Relaxed structures from a DFT study of these cases:
- V on Mo's site in MoSi2 (I4/mmm)
- V on Si's site in MoSi2 (I4/mmm)

They can include metastable forms and reference structures, such as a clean host or a free molecule. Learned potentials proposed many of the starting structures, and made any amorphous part.

A periodic cell (Mo74Si150V), relaxed in r2SCAN:
225
Lattice="-16.0086 0 0 0 16.0086 0 -8.0043 8.0043 -11.7282" pbc="T T T"
Si -22.44 9.577 -10.457
Si -9.577 9.577 -10.457
Si -22.44 22.44 -10.457
Si -9.577 22.44 -10.457
Si -19.213 9.606 -10.44
Si -16.009 9.605 -10.44
Si -12.805 9.606 -10.44
Si -22.412 12.805 -10.44
Si -19.213 12.804 -10.44
Si -16.009 12.807 -10.44
Si -12.804 12.804 -10.44
Si -9.606 12.805 -10.44
Si -22.412 16.009 -10.44
Si -19.21 16.009 -10.44
Si -16.009 16.009 -10.44
Si -12.807 16.009 -10.44
Si -9.605 16.009 -10.44
Si -22.412 19.213 -10.44
Si -19.213 19.213 -10.44
Si -16.009 19.21 -10.44
Si -12.804 19.213 -10.44
Si -9.606 19.213 -10.44
Si -19.213 22.412 -10.44
Si -16.009 22.412 -10.44
Si -12.805 22.412 -10.44
Si -20.811 8.004 -9.111
Si -17.61 8.004 -9.107
Si -14.407 8.004 -9.107
Si -11.206 8.004 -9.111
Si -8.004 8.004 -9.145
Si -20.819 11.198 -9.113
Si -17.611 11.206 -9.107
Si -14.407 11.206 -9.107
Si -11.198 11.198 -9.113
Si -8.004 11.206 -9.111
Si -20.811 14.407 -9.107
Si -17.61 14.407 -9.106
Si -14.407 14.407 -9.106
Si -11.206 14.407 -9.107
Si -8.004 14.407 -9.107
Si -20.811 17.611 -9.107
Si -17.61 17.61 -9.106
Si -14.407 17.61 -9.106
Si -11.206 17.611 -9.107
Si -8.004 17.61 -9.107
Si -20.819 20.819 -9.113
Si -17.611 20.811 -9.107
Si -14.407 20.811 -9.107
Si -11.198 20.819 -9.113
Si -8.004 20.811 -9.111
Mo -19.21 6.403 -7.819
Mo -16.009 6.403 -7.819
Mo -12.807 6.403 -7.819
Mo -9.605 6.403 -7.82
Mo -6.403 6.403 -7.82
Mo -19.21 9.605 -7.819
Mo -16.009 9.605 -7.819
Mo -12.807 9.605 -7.819
Mo -9.605 9.605 -7.82
Mo -6.403 9.605 -7.82
Mo -19.211 12.806 -7.819
Mo -16.009 12.807 -7.819
Mo -12.806 12.806 -7.819
Mo -9.605 12.807 -7.819
Mo -6.403 12.807 -7.819
Mo -19.21 16.009 -7.819
Mo -16.009 16.009 -7.818
Mo -12.807 16.009 -7.819
Mo -9.605 16.009 -7.819
Mo -6.403 16.009 -7.819
Mo -19.211 19.211 -7.819
Mo -16.009 19.21 -7.819
Mo -12.806 19.211 -7.819
Mo -9.605 19.21 -7.819
Mo -6.403 19.21 -7.819
Si -17.61 4.802 -6.53
Si -14.407 4.802 -6.53
Si -11.205 4.804 -6.533
Si -8.004 4.805 -6.533
Si -4.804 4.804 -6.533
Si -17.61 8.004 -6.531
Si -14.407 8.004 -6.531
Si -11.203 8.004 -6.533
Si -8.004 8.004 -6.541
Si -4.805 8.004 -6.533
Si -17.61 11.206 -6.53
Si -14.407 11.206 -6.53
Si -11.205 11.205 -6.533
Si -8.004 11.203 -6.533
Si -4.804 11.205 -6.533
Si -17.609 14.408 -6.528
Si -14.408 14.408 -6.528
Si -11.206 14.407 -6.53
Si -8.004 14.407 -6.531
Si -4.802 14.407 -6.53
Si -17.609 17.609 -6.528
Si -14.408 17.609 -6.528
Si -11.206 17.61 -6.53
Si -8.004 17.61 -6.531
Si -4.802 17.61 -6.53
Si -19.211 6.403 -5.198
Si -16.009 6.403 -5.197
Si -12.806 6.403 -5.198
Si -9.605 6.403 -5.2
Si -6.403 6.403 -5.2
Si -19.211 9.606 -5.198
Si -16.009 9.606 -5.197
Si -12.806 9.606 -5.198
Si -9.605 9.605 -5.2
Si -6.403 9.605 -5.2
Si -19.209 12.808 -5.196
Si -16.009 12.81 -5.195
Si -12.808 12.808 -5.196
Si -9.606 12.806 -5.198
Si -6.403 12.806 -5.198
Si -19.208 16.009 -5.195
Si -16.009 16.009 -5.188
Si -12.81 16.009 -5.195
Si -9.606 16.009 -5.197
Si -6.403 16.009 -5.197
Si -19.209 19.209 -5.196
Si -16.009 19.208 -5.195
Si -12.808 19.209 -5.196
Si -9.606 19.211 -5.198
Si -6.403 19.211 -5.198
Mo -17.609 4.803 -3.91
Mo -14.408 4.803 -3.91
Mo -11.207 4.802 -3.909
Mo -8.004 4.803 -3.91
Mo -4.802 4.802 -3.909
Mo -17.61 8.004 -3.91
Mo -14.408 8.004 -3.91
Mo -11.206 8.004 -3.91
Mo -8.004 8.004 -3.91
Mo -4.803 8.004 -3.91
Mo -17.609 11.206 -3.91
Mo -14.408 11.206 -3.91
Mo -11.207 11.207 -3.909
Mo -8.004 11.206 -3.91
Mo -4.802 11.207 -3.909
Mo -17.609 14.408 -3.908
Mo -14.408 14.408 -3.908
Mo -11.206 14.408 -3.91
Mo -8.004 14.408 -3.91
Mo -4.803 14.408 -3.91
Mo -17.609 17.609 -3.908
Mo -14.408 17.609 -3.908
Mo -11.206 17.609 -3.91
Mo -8.004 17.61 -3.91
Mo -4.803 17.609 -3.91
Si -16.009 3.202 -2.617
Si -12.815 3.194 -2.616
Si -9.606 3.202 -2.621
Si -6.402 3.202 -2.621
Si -3.194 3.194 -2.616
Si -16.009 6.403 -2.621
Si -12.807 6.402 -2.621
Si -9.606 6.403 -2.622
Si -6.403 6.403 -2.622
Si -3.202 6.402 -2.621
Si -16.009 9.606 -2.621
Si -12.807 9.606 -2.621
Si -9.606 9.606 -2.622
Si -6.403 9.606 -2.622
Si -3.202 9.606 -2.621
Si -16.009 12.807 -2.617
Si -12.815 12.815 -2.616
Si -9.606 12.807 -2.621
Si -6.402 12.807 -2.621
Si -3.194 12.815 -2.616
Si -16.009 16.009 -2.583
Si -12.807 16.009 -2.617
Si -9.606 16.009 -2.621
Si -6.403 16.009 -2.621
Si -3.202 16.009 -2.617
Si -14.435 1.573 -1.272
Si -11.208 1.601 -1.288
Si -8.004 1.601 -1.288
Si -4.8 1.601 -1.288
Si -1.573 1.573 -1.272
Si -14.407 4.8 -1.288
Si -11.209 4.8 -1.288
Si -8.004 4.802 -1.288
Si -4.8 4.8 -1.288
Si -1.601 4.8 -1.288
Si -14.408 8.004 -1.288
Si -11.206 8.004 -1.288
Si -8.004 8.004 -1.289
Si -4.802 8.004 -1.288
Si -1.601 8.004 -1.288
Si -14.407 11.208 -1.288
Si -11.209 11.209 -1.288
Si -8.004 11.206 -1.288
Si -4.8 11.209 -1.288
Si -1.601 11.208 -1.288
Si -14.435 14.435 -1.272
Si -11.208 14.407 -1.288
Si -8.004 14.408 -1.288
Si -4.8 14.407 -1.288
Si -1.573 14.435 -1.272
Mo -12.798 0 0
Mo -9.605 0 0
Mo -6.404 0 0
Mo -3.211 0 0
V 0 0 0
Mo -12.808 3.201 0
Mo -9.605 3.201 0
Mo -6.404 3.201 0
Mo -3.201 3.201 0
Mo 0 3.211 0
Mo -12.807 6.404 0
Mo -9.606 6.403 0
Mo -6.403 6.403 0
Mo -3.201 6.404 0
Mo 0 6.404 0
Mo -12.807 9.605 0
Mo -9.606 9.606 0
Mo -6.403 9.606 0
Mo -3.201 9.605 0
Mo 0 9.605 0
Mo -12.808 12.808 0
Mo -9.605 12.807 0
Mo -6.404 12.807 0
Mo -3.201 12.808 0
Mo 0 12.798 0

A periodic cell (Mo75Si149V), relaxed in r2SCAN:
225
Lattice="-16.0086 0 0 0 16.0086 0 -8.0043 8.0043 -11.7282" pbc="T T T"
Mo -11.207 8.005 -11.717
Mo -8.003 8.005 -11.717
Mo -11.207 20.81 -11.717
Mo -8.003 20.81 -11.717
Si -22.4 9.617 -10.436
Si -19.211 9.605 -10.441
Si -16.008 9.605 -10.441
Si -12.819 9.617 -10.436
Si -9.605 9.618 -10.427
Si -22.412 12.806 -10.441
Si -19.21 12.807 -10.442
Si -16.009 12.807 -10.442
Si -12.807 12.806 -10.441
Si -9.605 12.806 -10.442
Si -22.412 16.009 -10.441
Si -19.21 16.008 -10.442
Si -16.009 16.008 -10.442
Si -12.807 16.009 -10.441
Si -9.605 16.01 -10.442
Si -22.4 19.199 -10.436
Si -19.211 19.21 -10.441
Si -16.008 19.21 -10.441
Si -12.819 19.199 -10.436
Si -9.605 19.198 -10.427
Si -22.4 22.412 -10.427
Si -19.211 22.412 -10.442
Si -16.008 22.412 -10.442
Si -12.819 22.412 -10.427
Si -9.605 22.412 -10.425
Si -20.81 8.004 -9.104
Si -17.609 8.004 -9.107
Si -14.409 8.004 -9.104
Si -11.208 8.006 -9.096
Si -8.003 8.006 -9.096
Si -20.809 11.209 -9.106
Si -17.609 11.204 -9.109
Si -14.41 11.209 -9.106
Si -11.206 11.208 -9.104
Si -8.004 11.208 -9.104
Si -20.813 14.408 -9.109
Si -17.609 14.408 -9.109
Si -14.406 14.408 -9.109
Si -11.205 14.408 -9.107
Si -8.005 14.408 -9.107
Si -20.809 17.607 -9.106
Si -17.609 17.611 -9.109
Si -14.41 17.607 -9.106
Si -11.206 17.608 -9.104
Si -8.004 17.608 -9.104
Si -20.81 20.811 -9.104
Si -17.609 20.812 -9.107
Si -14.409 20.811 -9.104
Si -11.208 20.81 -9.096
Si -8.003 20.81 -9.096
Mo -19.211 6.403 -7.819
Mo -16.008 6.403 -7.819
Mo -12.806 6.403 -7.814
Mo -9.605 6.403 -7.822
Mo -6.404 6.403 -7.814
Mo -19.21 9.604 -7.821
Mo -16.008 9.604 -7.821
Mo -12.807 9.605 -7.817
Mo -9.605 9.604 -7.814
Mo -6.404 9.605 -7.817
Mo -19.21 12.807 -7.821
Mo -16.009 12.807 -7.821
Mo -12.806 12.807 -7.821
Mo -9.605 12.806 -7.819
Mo -6.405 12.807 -7.821
Mo -19.21 16.009 -7.821
Mo -16.009 16.009 -7.821
Mo -12.806 16.009 -7.821
Mo -9.605 16.009 -7.819
Mo -6.405 16.009 -7.821
Mo -19.21 19.211 -7.821
Mo -16.008 19.211 -7.821
Mo -12.807 19.211 -7.817
Mo -9.605 19.211 -7.814
Mo -6.404 19.211 -7.817
Si -17.609 4.803 -6.532
Si -14.409 4.802 -6.53
Si -11.206 4.803 -6.525
Si -8.005 4.803 -6.525
Si -4.802 4.802 -6.53
Si -17.609 8.004 -6.532
Si -14.409 8.005 -6.53
Si -11.206 8.004 -6.525
Si -8.005 8.004 -6.525
Si -4.802 8.005 -6.53
Si -17.609 11.205 -6.535
Si -14.408 11.206 -6.533
Si -11.206 11.207 -6.53
Si -8.004 11.207 -6.53
Si -4.803 11.206 -6.533
Si -17.609 14.408 -6.537
Si -14.407 14.408 -6.535
Si -11.206 14.408 -6.532
Si -8.005 14.408 -6.532
Si -4.804 14.408 -6.535
Si -17.609 17.61 -6.535
Si -14.408 17.61 -6.533
Si -11.206 17.608 -6.53
Si -8.004 17.608 -6.53
Si -4.803 17.61 -6.533
Si -19.21 6.403 -5.197
Si -16.009 6.403 -5.197
Si -12.807 6.403 -5.194
Si -9.605 6.403 -5.194
Si -6.403 6.403 -5.194
Si -19.21 9.602 -5.2
Si -16.009 9.602 -5.2
Si -12.806 9.604 -5.197
Si -9.605 9.606 -5.194
Si -6.404 9.604 -5.197
Si -19.214 12.803 -5.205
Si -16.005 12.803 -5.205
Si -12.804 12.807 -5.2
Si -9.605 12.807 -5.197
Si -6.407 12.807 -5.2
Si -19.214 16.012 -5.205
Si -16.005 16.012 -5.205
Si -12.804 16.008 -5.2
Si -9.605 16.009 -5.197
Si -6.407 16.008 -5.2
Si -19.21 19.213 -5.2
Si -16.009 19.213 -5.2
Si -12.806 19.211 -5.197
Si -9.605 19.21 -5.194
Si -6.404 19.211 -5.197
Mo -17.609 4.803 -3.908
Mo -14.408 4.802 -3.909
Mo -11.206 4.803 -3.908
Mo -8.004 4.803 -3.908
Mo -4.803 4.802 -3.909
Mo -17.609 8.003 -3.908
Mo -14.408 8.005 -3.909
Mo -11.206 8.004 -3.908
Mo -8.004 8.004 -3.908
Mo -4.803 8.005 -3.909
Mo -17.609 11.195 -3.921
Mo -14.409 11.207 -3.91
Mo -11.207 11.206 -3.909
Mo -8.004 11.206 -3.909
Mo -4.801 11.207 -3.91
Mo -17.609 14.408 -3.889
Mo -14.397 14.408 -3.921
Mo -11.205 14.408 -3.908
Mo -8.005 14.408 -3.908
Mo -4.814 14.408 -3.921
Mo -17.609 17.621 -3.921
Mo -14.409 17.608 -3.91
Mo -11.207 17.61 -3.909
Mo -8.004 17.61 -3.909
Mo -4.801 17.608 -3.91
Si -16.008 3.203 -2.622
Si -12.806 3.203 -2.622
Si -9.605 3.202 -2.62
Si -6.404 3.203 -2.622
Si -3.202 3.203 -2.622
Si -16.009 6.403 -2.621
Si -12.807 6.403 -2.62
Si -9.605 6.403 -2.62
Si -6.403 6.403 -2.62
Si -3.202 6.403 -2.621
Si -16.008 9.603 -2.622
Si -12.806 9.604 -2.622
Si -9.605 9.605 -2.62
Si -6.404 9.604 -2.622
Si -3.202 9.603 -2.622
Si -15.997 12.796 -2.634
Si -12.805 12.806 -2.622
Si -9.605 12.807 -2.621
Si -6.405 12.806 -2.622
Si -3.213 12.796 -2.634
Si -15.997 16.02 -2.634
Si -12.805 16.009 -2.622
Si -9.605 16.008 -2.621
Si -6.405 16.009 -2.622
Si -3.213 16.02 -2.634
Si -14.404 1.605 -1.29
Si -11.206 1.601 -1.288
Si -8.004 1.601 -1.288
Si -4.806 1.605 -1.29
Si -1.601 1.581 -1.299
Si -14.407 4.803 -1.288
Si -11.205 4.803 -1.287
Si -8.005 4.803 -1.287
Si -4.803 4.803 -1.288
Si -1.601 4.803 -1.289
Si -14.407 8.004 -1.288
Si -11.205 8.004 -1.287
Si -8.005 8.004 -1.287
Si -4.803 8.004 -1.288
Si -1.601 8.004 -1.289
Si -14.404 11.202 -1.29
Si -11.206 11.206 -1.288
Si -8.004 11.206 -1.288
Si -4.806 11.202 -1.29
Si -1.601 11.226 -1.299
Si -14.428 14.408 -1.299
Si -11.206 14.408 -1.289
Si -8.005 14.408 -1.289
Si -4.783 14.408 -1.299
V -1.601 14.408 -1.282
Mo -12.813 0 0
Mo -9.605 -0.001 -0.001
Mo -6.397 0 0
Mo -12.806 3.202 0
Mo -9.605 3.201 0
Mo -6.404 3.202 0
Mo -3.202 3.195 0
Mo 0 3.195 0
Mo -12.808 6.403 0
Mo -9.605 6.403 0.001
Mo -6.403 6.403 0
Mo -3.201 6.403 -0.001
Mo -0.001 6.403 -0.001
Mo -12.806 9.605 0
Mo -9.605 9.606 0
Mo -6.404 9.605 0
Mo -3.202 9.612 0
Mo 0 9.612 0
Mo -12.813 12.807 0
Mo -9.605 12.808 -0.001
Mo -6.397 12.807 0
